Relaxed structures: amorphous As27Ge18Ga14Te33.6Se7.4

A learned potential made each cell by melting and quenching, and set its density. DFT then relaxed only the atoms.

A cell of the glass (As21Ga11Ge14Se6Te26), relaxed in r2SCAN-D3:
78
Lattice="13.2697 0 0 0 13.2697 0 0 0 13.2697" pbc="T T T"
Te 5.498 5.625 0.137
Te 2.123 12.224 0.27
Se 11.635 10.543 0.528
As 1.896 8.272 0.711
Te 8.477 12.44 0.654
Te 4.93 1.447 0.869
Ga 11.264 8.192 0.93
As 3.322 10.166 1.407
Te 7.649 3.51 1.968
Ga 0.345 2.898 2.135
Ga 13.09 5.269 2.058
Ge 8.869 5.763 2.123
Te 2.073 6.682 2.893
Te 11.433 1.866 3.28
As 10.986 5.725 3.318
Te 2.631 2.891 3.382
As 6.145 12.294 3.435
Te 11.199 8.266 3.53
Te 7.197 6.924 3.738
As 1.687 12.201 3.82
As 6.002 4.559 3.89
As 5.098 10.096 4.054
As 8.136 11.431 4.829
Se 12.87 11.612 4.936
Ga 11.108 3.872 5.021
Te 5.163 0.725 5.142
As 2.541 0.904 5.091
Ge 2.888 10.457 5.08
Ga 1.993 8.164 5.159
Ge 11.374 0.197 5.45
As 7.191 3.402 5.758
Te 0.169 4.499 6.033
Te 4.361 7.156 6.011
As 6.426 10.203 6.071
Ge 7.317 7.954 6.871
Te 9.917 8.884 6.91
Te 0.279 7.8 7.049
Te 8.475 12.956 7.012
As 10.015 3.098 7.085
As 8.496 5.063 7.127
Te 3.265 3.916 7.271
Te 0.006 0.748 7.45
Ge 5.77 3.317 7.802
Te 3.188 10.706 7.802
Ge 6.118 11.968 7.925
Ge 11.952 4.145 8.167
Ge 10.071 11.054 8.235
Ge 3.926 8.073 8.438
Ga 0.607 9.955 8.464
Ge 5.407 0.999 8.74
Ga 12.378 11.861 8.749
As 7.153 4.766 9.243
Se 6.293 8.282 9.262
Ge 2.096 3.111 9.449
As 13.005 2.379 9.497
Te 11.004 6.172 9.565
Ga 6.618 10.61 9.937
Ge 8.98 3.151 10.017
Te 3.258 0.883 10.253
Se 9.079 10.228 10.349
Te 7.523 0.781 10.38
As 3.858 6.326 10.401
As 1.761 5.127 10.86
Te 1.002 9.017 10.892
Se 12.034 12.705 11.068
As 4.928 11.268 11.586
Ga 10.726 5.448 12.066
Ga 10.108 11.553 12.129
Ga 0.212 11.04 12.22
As 4.56 3.305 12.32
Te 9.768 3.136 12.628
Ge 3.877 7.548 12.551
Ge 6.341 13.077 12.592
Te 0.658 2.15 12.891
As 2.361 4.122 13.064
Se 12.689 6.44 13.21
Te 8.992 7.256 13.18
As 5.293 9.516 13.247

A cell of the glass (As21Ga11Ge14Se6Te27), relaxed in r2SCAN-D3:
79
Lattice="13.3397 0 0 0 13.3397 0 0 0 13.3397" pbc="T T T"
Ga 3.129 10.712 0.171
Te 1.231 2.662 0.267
Te 9.981 9.394 0.294
Ga 5.319 0.514 0.471
Ge 7.333 10.382 0.623
As 12.962 12.463 1.197
Ga 11.23 0.844 1.396
Ge 12.33 10.034 1.48
Ga 8.734 2.737 1.623
Te 1.753 8.845 1.626
Te 6.018 2.685 1.762
Se 3.813 12.419 1.822
Ga 1.461 4.692 1.856
Se 3.634 5.178 2.605
Te 9.226 5.06 2.692
Ge 5.739 11 2.739
Se 9.324 0.743 2.852
Te 12.806 5.897 3.077
Te 12.914 2.126 3.389
Ga 3.105 7.322 3.429
Te 6.529 7.503 3.385
As 0.186 12.805 3.55
As 11.987 9.707 3.966
Te 8.496 9.277 4.097
Ga 5.873 1.719 4.22
As 1.103 9.757 4.222
As 4.677 9.187 4.292
Se 6.725 12.693 4.354
As 11.52 12.037 4.752
Ga 9.638 3.883 4.943
Te 3.413 1.841 5.034
Te 0.963 7.186 5.069
As 11.084 1.879 5.25
Se 7.551 2.691 5.731
As 2.991 12.761 5.943
Ge 5.317 12.021 6.246
As 7.732 8.892 6.584
As 5.366 9.62 6.685
Te 9.644 5.625 6.924
Te 5 5.803 6.928
As 12.804 11.74 6.899
Te 12.612 2.716 7.285
Ga 7.23 4.572 7.295
As 8.754 13.004 7.311
As 11.357 9.856 7.575
Ge 8.999 10.607 7.788
Te 1.822 9.288 8.081
Te 6.263 0.295 8.158
As 1.92 5.458 8.333
Ga 12.351 0.307 8.444
Te 2.798 0.037 8.495
Ge 10.173 3.292 8.746
As 5.373 7.335 9.004
Te 12.874 6.276 9.143
Te 9.96 0.279 9.546
Ge 2.897 7.371 9.49
Ge 2.756 3.553 9.72
Te 7.259 3.596 9.746
Ga 2.907 10.989 9.718
As 9.75 7.888 9.79
As 11.268 9.834 10.09
As 5.321 10.356 10.1
As 8.81 10.117 10.211
Ge 11.768 4.235 10.629
Ge 5.961 5.63 10.725
Ge 5.807 12.657 10.706
Te 13.265 0.492 10.939
Ge 0.596 3.017 11.003
As 13.238 7.354 11.533
Te 3.986 0.897 11.626
Se 1.602 10.74 11.724
Te 3.712 4.84 11.98
Ge 2.403 7.316 12.002
Ge 9.834 7.151 12.146
Te 5.192 9.323 12.53
As 11.777 5.679 12.661
Te 7.45 6.245 12.835
Te 7.538 12.795 12.754
Te 10.225 2.336 12.854

A cell of the glass (As21Ga11Ge14Se6Te26), relaxed in r2SCAN-D3:
78
Lattice="13.2697 0 0 0 13.2697 0 0 0 13.2697" pbc="T T T"
Ge 7.53 3.596 0.373
As 1.417 9.838 0.669
Se 0.62 2.385 0.796
Ga 11.054 10.753 0.937
Te 7.017 1.099 1.074
Te 4.407 4.495 1.075
Te 5.14 8.358 1.895
Te 8.568 10.603 1.905
Ge 2.96 6.652 2.139
As 10.563 5.267 2.257
As 12.987 10.464 2.398
Ga 3.142 10.126 2.463
Te 8.04 4.944 2.659
Ga 8.641 13.201 2.692
As 10.419 7.65 2.772
As 12.843 8.025 2.774
Te 4.467 12.332 2.757
Ga 1.418 2.683 3.016
Se 10.806 0.743 3.309
Ga 3.67 3.456 3.462
Se 13.205 4.484 3.738
Se 2.278 9.415 4.556
Ga 8.557 10.384 4.59
Te 3.483 5.802 4.749
Te 1.005 0.719 4.862
As 11.622 7.763 4.915
Ga 3.579 0.129 4.985
Se 7.774 12.669 5.011
Te 5.173 2.205 5.09
Te 6.642 8.577 5.303
Ga 9.845 0.66 5.483
Te 10.965 10.235 5.528
As 0.997 5.118 5.705
Ga 4.142 9.829 5.95
Te 8.652 2.744 6.579
As 4.689 12.065 6.733
As 1.357 2.842 6.801
Te 10.715 4.543 6.993
As 11.149 0.297 7.704
As 7.324 7.458 7.687
Ga 12.309 2.638 7.811
As 3.378 8.419 7.847
Te 5.005 4.536 7.987
Te 0.02 10.007 8.182
As 7.99 10.953 8.169
As 2.997 12.356 8.422
As 9.176 8.845 8.638
Ge 2.551 4.169 8.682
Te 12.595 6.569 8.9
As 12.983 12.443 9.05
Ge 5.47 8.332 9.053
Te 6.358 1.2 9.294
As 2.404 10.083 9.346
Ge 9.471 12.546 9.379
Ge 1.999 6.506 9.636
As 6.198 10.63 9.819
Te 8.329 4.801 9.96
Ge 4.634 12.628 10.258
Te 12.565 2.623 10.502
Ge 5.598 3.65 10.472
Te 2.723 2.45 10.676
Ge 9.748 2.669 10.74
Ge 11.315 11.717 10.767
As 8.283 0.64 11.043
Ge 8.738 8.584 11.11
Ge 12.347 5.275 11.161
Te 5.12 6.91 11.214
Te 11.247 9.254 11.851
As 7.24 10.336 12.009
As 8.242 6.33 12.091
Te 1.288 6.111 12.324
Ge 4.882 9.3 12.58
Ge 10.518 5.578 12.929
Te 1.565 12.232 12.878
Ga 2.261 3.696 13.012
Te 4.292 12.754 12.982
Te 11.235 13.091 12.953
Se 10.033 3.179 13.105

A cell of the glass (As21Ga11Ge14Se5Te26), relaxed in r2SCAN-D3:
77
Lattice="13.2087 0 0 0 13.2087 0 0 0 13.2087" pbc="T T T"
Ge 9.953 1.471 0.11
Ga 7.819 4.705 0.114
Se 5.5 5.563 0.325
As 11.712 7.449 0.636
Te 12.108 3.034 0.817
Ga 3.987 3.612 0.873
Te 5.583 1.535 0.955
As 9.555 13.073 1.986
Ga 3.136 11.895 2.137
Se 11.953 12.631 2.251
As 10.777 8.768 2.5
Ge 8.264 9.465 2.53
Te 2.482 4.694 2.678
Te 8.524 5.059 2.68
Te 1.552 9.762 2.683
Ga 12.954 1.611 2.937
As 5.195 7.567 2.98
Te 12.313 6.777 3.174
Te 2.373 0.957 3.403
Ga 12.309 10.465 3.505
Te 5.328 11.22 3.475
As 7.541 7.356 3.767
As 9.161 1.479 3.857
Se 6.745 1.379 3.983
Ge 4.645 5.35 3.981
Ga 6.616 3.811 4.117
As 2.363 8.541 4.906
As 4.793 9.085 4.924
Te 12.159 2.847 5.043
Te 8.763 10.32 5.045
As 1.283 12.635 5.228
Ga 9.301 12.862 5.549
Ge 12.414 10.434 5.996
Te 3.633 5.648 6.371
Ga 9.052 6.482 6.494
Ga 13.198 1.047 6.584
Te 7.557 3.926 6.624
As 12.938 6.523 6.679
As 3.1 11.851 6.655
As 11.25 8.394 6.824
As 1.553 9.924 6.875
As 11.375 12.464 6.982
Te 7.599 0.446 7.401
Ge 5.847 5.52 7.719
Te 11.136 4.962 7.882
Te 7.026 7.867 8.138
Te 1.539 2.294 8.335
As 7.833 11.288 8.398
As 1.185 6.48 8.669
Ga 2.647 13.078 8.782
Ge 10.295 11.486 9.084
Ge 0.926 8.942 9.279
As 11.075 1.775 9.437
Te 11.349 8.897 9.401
Se 4.868 0.535 9.889
Te 5.208 4.208 9.862
Te 9.113 3.351 10.072
Te 0.883 11.813 10.136
Ge 12.568 5.541 10.158
As 4.546 10.115 10.158
Ge 13.05 2.98 10.35
Ge 6.334 11.781 10.341
Ge 6.047 8.233 10.582
Te 10.945 13.115 11.312
Ge 4.704 6.24 11.353
Ge 1.846 8.922 11.632
Te 9.093 6.259 11.714
Se 2.745 2.918 12.073
Te 2.168 6.358 12.056
Ga 4.044 0.785 12.205
Ge 0.57 1.572 12.329
Te 7.951 8.797 12.263
As 7.887 2.417 12.364
As 3.852 10.083 12.524
Te 7.45 11.993 12.601
Te 12.854 9.632 12.874
As 2.602 12.137 12.926

A cell of the glass (As21Ga11Ge14Se6Te26), relaxed in r2SCAN-D3:
78
Lattice="13.2697 0 0 0 13.2697 0 0 0 13.2697" pbc="T T T"
As 2.279 1.919 0.353
As 12.199 1.941 0.365
As 4.802 1.809 0.597
As 0.415 9.365 0.642
Ga 11.454 12.923 0.611
As 7.749 6.056 0.703
Ga 10.008 2.814 0.83
Ga 2.47 12.764 0.778
Ge 8.597 8.314 1.191
Te 1.24 5.531 1.52
Te 9.322 12.024 1.739
Te 5.038 12.596 1.671
Te 0.239 11.698 1.849
As 2.574 9.384 1.865
Ge 3.605 7.078 2.095
Ge 2.378 3.296 2.404
Ge 10.804 8.709 2.363
As 4.852 3.433 2.461
Te 6.359 9.081 2.451
Te 8.369 2.425 2.732
Ga 8.138 5.05 2.9
Te 10.432 6.258 3.719
Ge 1.643 9.476 4.195
As 5.04 12.944 4.287
As 2.588 13.218 4.36
As 10.32 10.012 4.521
As 5.167 2.127 4.555
Te 12.369 0.321 4.76
Te 1.429 3.627 4.823
Ge 6.834 7.95 4.772
Te 6.387 5.407 4.858
Te 3.066 7.341 4.952
Ge 9.248 7.975 5.315
Te 8.447 13.079 5.617
As 12.427 9.517 5.685
As 4.903 9.151 5.757
As 2.347 11.272 5.79
Ge 3.052 1.891 5.86
Ge 7.43 2.533 5.982
Te 10.442 3.441 5.994
Ge 0.038 11.757 6.334
As 10.686 0.954 6.622
Te 12.799 6.106 7.159
Ge 9.673 7.997 7.741
As 12.108 8.507 7.947
As 9.009 11.944 7.997
Te 4.729 12.07 7.99
Ga 4.111 1.35 8.085
Te 2.2 8.732 8.148
Ge 0.491 1.67 8.191
Te 3.375 5.061 8.201
As 4.837 8.793 8.235
Ga 11.024 4.546 8.306
Se 8.046 9.741 8.277
Se 6.433 2.217 8.382
As 5.575 6.392 8.411
Se 13.198 12.517 8.571
Ga 6.949 13.07 8.851
Te 9.177 6.06 9.389
Se 12.179 2.922 9.806
Te 2.467 1.592 10.184
Ga 3.199 4.069 10.595
Ge 1.476 8.551 10.652
Ga 5.685 6.705 10.86
Te 12.903 6.841 11.226
Ga 11.044 1.51 11.489
Se 11.019 12.294 11.467
Te 7.008 13.134 11.556
Te 8.511 2.308 11.74
Se 6.465 8.875 11.655
As 0.793 10.621 11.706
Te 3.216 11.476 11.879
Te 5.37 4.339 11.975
Ge 1.758 5.519 12.118
As 8.808 9.038 12.09
Te 3.414 7.668 12.168
Ga 8.892 11.473 12.477
Te 10.058 5.218 13.102

A cell of the glass (As21Ga11Ge14Se6Te26), relaxed in r2SCAN-D3:
78
Lattice="13.2697 0 0 0 13.2697 0 0 0 13.2697" pbc="T T T"
Ge 7.006 9.034 0.261
Ge 10.911 6.908 0.466
Ga 6.631 13.113 0.549
Ga 3.643 2.6 1.083
As 7.917 11.161 1.21
As 11.642 1.983 1.266
Te 9.167 5.033 1.53
Ge 9.866 0.28 1.645
Se 7.743 1.622 1.64
Te 0.226 11.009 2.036
Te 10.134 9.122 2.238
Te 4.113 0.14 2.285
Te 0.209 5.414 2.343
Te 6.093 7.659 2.348
Ge 4.776 10.26 2.481
Ga 11.342 3.94 2.673
Ge 1.63 12.951 3.158
Te 3.86 3.966 3.283
As 0.697 1.892 3.573
Te 7.068 11.285 3.7
Ga 8.04 8.795 3.815
Ga 11.323 10.722 3.933
As 3.056 9.497 4.264
Te 10.375 13.147 4.37
Te 12.467 7.367 4.828
Se 10.76 3.377 4.973
As 2.496 2.709 5.082
Ge 4.127 0.783 5.335
Te 6.532 2.02 5.428
Te 2.296 11.727 5.429
Ge 12.365 1.423 5.527
Te 3.116 6.274 6.096
Ge 9.017 8.559 6.082
As 11.353 9.375 6.068
Ga 11.191 5.425 6.187
Te 4.536 8.608 6.185
Te 7.146 5.012 6.37
Ga 0.805 7.117 7.023
As 9.213 6.414 7.249
Se 11.55 12.191 7.827
Te 8.021 10.1 7.927
As 4.478 0.58 8.009
As 6.842 1.262 7.962
As 0.493 9.303 8.07
Te 1.103 1.422 8.25
Te 12.836 5.132 8.261
Ga 6.489 3.651 8.575
As 4.487 11.494 8.735
Te 3.796 4.08 9.073
Te 10.406 2.447 9.22
Ga 10.265 10.692 9.179
As 2.509 8.97 9.41
Ge 12.187 0.492 9.451
Ge 10.697 6.342 9.591
As 11.894 8.801 9.606
As 2.262 11.418 9.807
As 3.177 1.638 9.905
Te 5.423 7.375 10.229
Te 7.965 4.674 10.514
As 6.148 11.401 10.584
As 8.832 2.298 11.28
Ga 4.322 5.29 11.429
Te 9.704 11.829 11.489
Ge 1.707 8.369 11.638
Se 5.561 0.174 11.726
Se 11.856 4.847 11.888
Ge 5.238 9.415 11.861
As 11.86 13.198 11.87
As 12.613 8.971 11.979
Te 8.895 8.003 12.086
As 2.505 11.857 12.268
Se 2.275 6.174 12.508
Ge 0.09 11.332 12.484
Te 1.63 2.177 12.749
Ge 10.3 3.359 13.031
Te 5.607 3.787 13.102
Ga 0.57 4.484 13.238
As 3.147 9.654 13.16
